Computed properties of Ag2ZnVTe4 (I-4)

Ag2ZnVTe4 was derived from Ag2ZnSnTe4 (I-4; itself a constructed crystal) by replacing Sn by Ti, then replacing Ti by V.

How was it computed?
r2SCAN: meta-GGA DFT, gave the structure
HSE06: hybrid DFT, relaxed for itself
PBEsol: plane-wave DFT, relaxed for itself

Computing times, on virtual CPUs of a shared AMD EPYC server
Method | k-points | One run
r2SCAN | 8×8×8 | 2.2 min on 4 CPUs
PBEsol | 8×8×8 | 2.2 min on 2 CPUs
r2SCAN (second run) | 8×8×8 | 1.7 min on 4 CPUs
HSE06 | 8×8×8 | 3.1 min on 16 CPUs
PBEsol+DMFT (w2dynamics) | 6×6×6 | not given
One run is the wall time to compute the 8-atom cell from scratch, at fixed geometry with those k-points, plus any analysis of its bands, orbitals and charges, which differs between methods. DMFT's k-points and times are for primitive cells, which can have fewer atoms, and one run covers its bands and all the iterations of its loop.

r2SCAN tends to overstate a metal's moments. HSE06 tends to make a metal's bands too wide and its moments too large, so a GGA is often nearer to measurement. The density of states is a broadened average over interpolated bands, and can be 20% or more from the value at the Fermi level itself. Bulk Ag2ZnVTe4 was computed with parallel spins. At its relaxed geometry under PBEsol, the lower of two antiparallel starts ends within 15 meV per magnetic atom, so the true order is left open. That test may not hold for r2SCAN, which finds much larger moments.

What does the calculation predict?
Formation energy (eV/atom): r2SCAN gives −0.257, HSE06 gives −0.325, PBEsol gives −0.083
Spin moment per atom (μB): r2SCAN gives 0.13, HSE06 gives 0.13, PBEsol gives 0.12
Volume per atom (Å³): r2SCAN gives 30.20, HSE06 gives 30.73, PBEsol gives 28.97
Density of states at E_F (states/eV per atom): r2SCAN gives 0.31, HSE06 gives 0.33, PBEsol gives 0.35

It has no band gap in r2SCAN. It has none in HSE06 either. Dynamical mean-field theory (PBEsol+DMFT in w2dynamics; U = 4.9 eV and J = 0.64 eV on V d; a static U of 2 eV on Te p) describes the paramagnet at 600 K. Such results depend on U and J, and some true Mott insulators stay metals. The paramagnet is a metal whose quasiparticles are damped, so its mass enhancement is rough. It has a mass enhancement of 2.5 and unscreened d moments of up to 1.4 μB.

What is known of its stability?
At 0 K, r2SCAN finds no imaginary vibration at the zone centre.

Where are the atoms?
data_Ag2ZnVTe4
_symmetry_space_group_name_H-M 'I-4'
_symmetry_Int_Tables_number 82
_cell_length_a 6.32
_cell_length_b 6.32
_cell_length_c 12.095
_cell_angle_alpha 90
_cell_angle_beta 90
_cell_angle_gamma 90
loop_
_atom_site_label
_atom_site_fract_x
_atom_site_fract_y
_atom_site_fract_z
Zn1 0 0 0.5
Ag1 0 0 0
Ag2 0.5 0 0.25
V1 0 0.5 0.25
Te1 0.2458 0.2738 0.1269